Relaxed structures: Fm-3m Li2S(111) on Fd-3m C(110)

5 cells of Li2S(111) on 8 of C(110), with [1-21] along [001]; the film is strained by +2.7% and +0.6% in the plane and −0.5% along its normal. The learned potential PET-MAD placed the film on the substrate, for up to three pairs of terminations. DFT then relaxed up to 6 Å on each side of the interface, with the rest of the substrate held and the rest of the film rigid, and the same atoms of each slab alone.

The interface (176 C, 16 H, 60 Li and 30 S atoms), relaxed in r2SCAN+rVV10:
282
Lattice="0 7.1176 0 -10.0658 -3.5588 0 0 0 48" pbc="T T F"
H -7.551 -2.362 7.367
H -8.808 -0.309 7.367
H -6.292 -0.309 7.367
H -3.775 -0.309 7.367
H -1.259 -0.309 7.367
H -7.551 1.197 7.367
H -5.034 1.197 7.367
H -2.518 1.197 7.367
H -0.001 1.197 7.367
H -8.808 3.25 7.367
H -6.292 3.25 7.367
H -3.775 3.25 7.367
H -1.259 3.25 7.367
H -5.034 4.755 7.367
H -2.518 4.755 7.367
H -0.001 4.755 7.367
C -7.55 -1.761 8.278
C -5.033 -1.761 8.278
C -8.808 -0.909 8.278
C -6.291 -0.909 8.278
C -3.775 -0.909 8.278
C -7.55 1.797 8.278
C -5.033 1.797 8.278
C -2.517 1.797 8.278
C 0 1.797 8.278
C -8.808 2.65 8.278
C -6.291 2.65 8.278
C -3.775 2.65 8.278
C -1.258 2.65 8.278
C -2.517 5.356 8.278
C 0 5.356 8.278
C -1.258 6.209 8.278
C -8.808 0.003 9.507
C -6.292 0.003 9.507
C -3.775 0.003 9.507
C -1.259 0.003 9.507
C -7.55 0.886 9.507
C -5.033 0.886 9.507
C -2.517 0.886 9.507
C 0 0.886 9.507
C -8.808 3.561 9.507
C -6.292 3.561 9.507
C -3.775 3.561 9.507
C -1.259 3.561 9.507
C -7.55 4.444 9.507
C -5.033 4.444 9.507
C -2.517 4.444 9.507
C 0 4.444 9.507
C -7.549 -1.78 10.763
C -8.808 -0.89 10.762
C -6.292 -0.89 10.762
C -3.775 -0.89 10.762
C -7.549 1.778 10.763
C -5.033 1.778 10.763
C -2.516 1.778 10.763
C 0 1.778 10.763
C -8.808 2.669 10.762
C -6.292 2.669 10.762
C -3.775 2.669 10.762
C -1.259 2.669 10.762
C -5.033 5.337 10.763
C -2.516 5.337 10.763
C 0 5.337 10.763
C -1.259 6.228 10.762
C -7.549 -2.669 12.017
C -8.808 0 12.017
C -6.291 0 12.017
C -3.775 0 12.017
C -1.258 0 12.017
C -7.549 0.89 12.017
C -5.033 0.89 12.017
C -2.517 0.89 12.017
C 0 0.89 12.017
C -8.808 3.559 12.017
C -6.291 3.559 12.017
C -3.775 3.559 12.017
C -1.258 3.559 12.017
C -5.033 4.449 12.017
C -2.517 4.449 12.017
C 0 4.449 12.017
C -7.549 -1.779 13.275
C -5.033 -1.779 13.275
C -8.808 -0.89 13.275
C -6.291 -0.89 13.275
C -3.775 -0.89 13.275
C -7.549 1.779 13.275
C -5.033 1.779 13.275
C -2.517 1.779 13.275
C 0 1.779 13.275
C -8.808 2.669 13.275
C -6.291 2.669 13.275
C -3.775 2.669 13.275
C -1.258 2.669 13.275
C -2.517 5.338 13.275
C 0 5.338 13.275
C -1.258 6.228 13.275
C -7.549 -2.669 14.534
C -8.808 0 14.534
C -6.291 0 14.534
C -3.775 0 14.534
C -1.258 0 14.534
C -7.549 0.89 14.534
C -5.033 0.89 14.534
C -2.517 0.89 14.534
C 0 0.89 14.534
C -8.808 3.559 14.534
C -6.291 3.559 14.534
C -3.775 3.559 14.534
C -1.258 3.559 14.534
C -5.033 4.449 14.534
C -2.517 4.449 14.534
C 0 4.449 14.534
C -7.549 -1.779 15.792
C -5.033 -1.779 15.792
C -8.808 -0.89 15.792
C -6.291 -0.89 15.792
C -3.775 -0.89 15.792
C -7.549 1.779 15.792
C -5.033 1.779 15.792
C -2.517 1.779 15.792
C 0 1.779 15.792
C -8.808 2.669 15.792
C -6.291 2.669 15.792
C -3.775 2.669 15.792
C -1.258 2.669 15.792
C -2.517 5.338 15.792
C 0 5.338 15.792
C -1.258 6.228 15.792
C -7.549 -2.669 17.05
C -8.808 0 17.05
C -6.291 0 17.05
C -3.775 0 17.05
C -1.258 0 17.05
C -7.549 0.89 17.05
C -5.033 0.89 17.05
C -2.517 0.89 17.05
C 0 0.89 17.05
C -8.808 3.559 17.05
C -6.291 3.559 17.05
C -3.775 3.559 17.05
C -1.258 3.559 17.05
C -5.033 4.449 17.05
C -2.517 4.449 17.05
C 0 4.449 17.05
C -7.55 -1.778 18.305
C -5.035 -1.777 18.305
C -8.808 -0.895 18.304
C -6.293 -0.893 18.303
C -3.775 -0.896 18.303
C -10.064 1.779 18.306
C -7.548 1.783 18.304
C -5.03 1.781 18.305
C -2.519 1.778 18.307
C -0.002 1.783 18.304
C -8.808 2.665 18.303
C -6.288 2.664 18.304
C -3.773 2.666 18.303
C -1.263 2.664 18.303
C -2.515 5.34 18.305
C -1.256 6.222 18.302
C -8.809 0.038 19.597
C -6.292 0.033 19.594
C -3.774 0.037 19.596
C -1.26 0.036 19.595
C -7.549 0.86 19.594
C -5.034 0.859 19.596
C -2.517 0.862 19.592
C -0.001 0.858 19.596
C -8.806 3.594 19.594
C -6.291 3.599 19.598
C -3.777 3.593 19.596
C -1.254 3.595 19.595
C -7.551 4.421 19.593
C -5.033 4.421 19.591
C -2.517 4.414 19.597
C 0.001 4.424 19.591
C -8.807 -0.994 20.644
C -6.291 -0.998 20.647
C -3.775 -0.996 20.644
C -8.808 2.563 20.647
C -6.291 2.565 20.644
C -3.773 2.561 20.647
C -1.26 2.563 20.646
C -1.257 6.122 20.645
C -7.55 -1.683 20.687
C -5.033 -1.685 20.687
C -7.55 1.878 20.677
C -5.032 1.879 20.676
C -2.516 1.872 20.693
C -0.001 1.881 20.668
C -2.516 5.439 20.667
C 0 5.433 20.693
Li -8.329 -2.002 22.94
Li -6.326 1.553 22.925
Li -4.321 5.117 22.942
Li -2.302 1.564 22.964
Li -0.279 5.122 22.962
S -8.336 0.362 23.709
S -4.312 0.364 23.707
S -0.285 0.376 23.71
S -6.324 3.913 23.708
S -2.3 3.936 23.709
Li -6.325 -0.824 24.507
Li -8.334 2.735 24.509
Li -4.315 2.736 24.51
Li -0.282 2.737 24.512
Li -2.3 6.296 24.512
Li -8.338 0.374 26.16
Li -4.313 0.375 26.159
Li -0.286 0.38 26.16
Li -6.325 3.929 26.159
Li -2.3 3.939 26.16
S -6.325 -0.815 26.967
S -2.299 -0.81 26.97
S -8.34 2.746 26.968
S -4.311 2.746 26.969
S -0.287 2.749 26.97
Li -8.339 -2.001 27.778
Li -6.325 1.557 27.778
Li -2.299 1.558 27.778
Li -4.312 5.116 27.778
Li -0.286 5.116 27.778
Li -6.325 -0.812 29.409
Li -2.299 -0.812 29.409
Li -8.339 2.746 29.409
Li -4.312 2.747 29.409
Li -0.286 2.747 29.409
S -8.339 -2 30.219
S -6.325 1.559 30.219
S -2.299 1.559 30.219
S -4.312 5.118 30.219
S -0.286 5.118 30.219
Li -8.339 0.371 31.028
Li -4.312 0.371 31.028
Li -0.286 0.371 31.028
Li -6.325 3.93 31.028
Li -2.299 3.93 31.028
Li -8.339 -1.999 32.66
Li -6.325 1.56 32.66
Li -2.299 1.56 32.66
Li -4.312 5.119 32.66
Li -0.286 5.119 32.66
S -8.339 0.373 33.469
S -4.312 0.373 33.469
S -0.286 0.373 33.469
S -6.325 3.931 33.469
S -2.299 3.931 33.469
Li -6.325 -0.815 34.279
Li -8.339 2.744 34.279
Li -4.312 2.744 34.279
Li -0.286 2.744 34.279
Li -2.299 6.303 34.279
Li -8.339 0.374 35.91
Li -4.312 0.374 35.91
Li -0.286 0.374 35.91
Li -6.325 3.933 35.91
Li -2.299 3.933 35.91
S -6.325 -0.816 36.702
S -8.338 2.743 36.702
S -4.311 2.743 36.702
S -0.285 2.743 36.702
S -2.298 6.302 36.702
Li -8.338 -2.006 37.519
Li -6.325 1.553 37.519
Li -2.298 1.553 37.519
Li -4.311 5.112 37.519
Li -0.285 5.112 37.519
Li -6.322 -0.81 39.134
Li -2.296 -0.81 39.134
Li -8.335 2.749 39.134
Li -4.309 2.749 39.134
Li -0.282 2.749 39.134
S -8.335 -1.995 39.966
S -6.322 1.564 39.966
S -2.296 1.564 39.966
S -4.309 5.123 39.966
S -0.283 5.123 39.966
Li -8.335 0.375 40.598
Li -4.309 0.375 40.598
Li -0.283 0.375 40.598
Li -6.322 3.934 40.598
Li -2.296 3.934 40.598

The strained slab of Fm-3m Li2S(111) alone (60 Li and 30 S atoms), relaxed in r2SCAN+rVV10:
90
Lattice="0 7.1176 0 -10.0658 -3.5588 0 0 0 30.72" pbc="T T F"
Li -8.342 -1.991 6.607
Li -6.329 1.567 6.607
Li -2.303 1.567 6.607
Li -4.316 5.126 6.607
Li -0.289 5.126 6.607
S -8.341 0.379 7.236
S -4.314 0.379 7.236
S -0.288 0.379 7.236
S -6.327 3.938 7.236
S -2.301 3.938 7.236
Li -6.327 -0.804 8.07
Li -2.301 -0.804 8.07
Li -8.34 2.754 8.07
Li -4.314 2.754 8.07
Li -0.288 2.754 8.07
Li -8.342 0.387 9.684
Li -4.316 0.387 9.684
Li -0.289 0.387 9.684
Li -6.329 3.946 9.684
Li -2.302 3.946 9.684
S -6.328 -0.802 10.501
S -2.301 -0.802 10.501
S -8.341 2.757 10.501
S -4.315 2.757 10.501
S -0.288 2.757 10.501
Li -8.341 -1.992 11.293
Li -6.328 1.567 11.293
Li -2.302 1.567 11.293
Li -4.315 5.126 11.293
Li -0.289 5.126 11.293
Li -6.328 -0.803 12.925
Li -2.302 -0.803 12.925
Li -8.341 2.756 12.925
Li -4.315 2.756 12.925
Li -0.289 2.756 12.925
S -8.341 -1.99 13.734
S -6.328 1.568 13.734
S -2.302 1.568 13.734
S -4.315 5.127 13.734
S -0.289 5.127 13.734
Li -8.341 0.381 14.544
Li -4.315 0.381 14.544
Li -0.289 0.381 14.544
Li -6.328 3.94 14.544
Li -2.302 3.94 14.544
Li -8.341 -1.989 16.175
Li -6.328 1.57 16.175
Li -2.302 1.57 16.175
Li -4.315 5.129 16.175
Li -0.289 5.129 16.175
S -8.341 0.382 16.985
S -4.315 0.382 16.985
S -0.289 0.382 16.985
S -6.328 3.941 16.985
S -2.302 3.941 16.985
Li -6.328 -0.805 17.794
Li -2.302 -0.805 17.794
Li -8.341 2.753 17.794
Li -4.315 2.753 17.794
Li -0.289 2.753 17.794
Li -8.341 0.384 19.426
Li -4.315 0.384 19.426
Li -0.289 0.384 19.426
Li -6.328 3.942 19.426
Li -2.302 3.942 19.426
S -6.327 -0.806 20.218
S -2.301 -0.806 20.218
S -8.341 2.753 20.218
S -4.314 2.753 20.218
S -0.288 2.753 20.218
Li -8.341 -1.996 21.035
Li -6.327 1.563 21.035
Li -2.301 1.563 21.035
Li -4.314 5.121 21.035
Li -0.288 5.121 21.035
Li -6.325 -0.801 22.649
Li -2.298 -0.801 22.649
Li -8.338 2.758 22.649
Li -4.311 2.758 22.649
Li -0.285 2.758 22.649
S -8.338 -1.985 23.482
S -6.325 1.573 23.482
S -2.299 1.573 23.482
S -4.312 5.132 23.482
S -0.285 5.132 23.482
Li -8.338 0.385 24.113
Li -4.312 0.385 24.113
Li -0.285 0.385 24.113
Li -6.325 3.943 24.113
Li -2.299 3.943 24.113
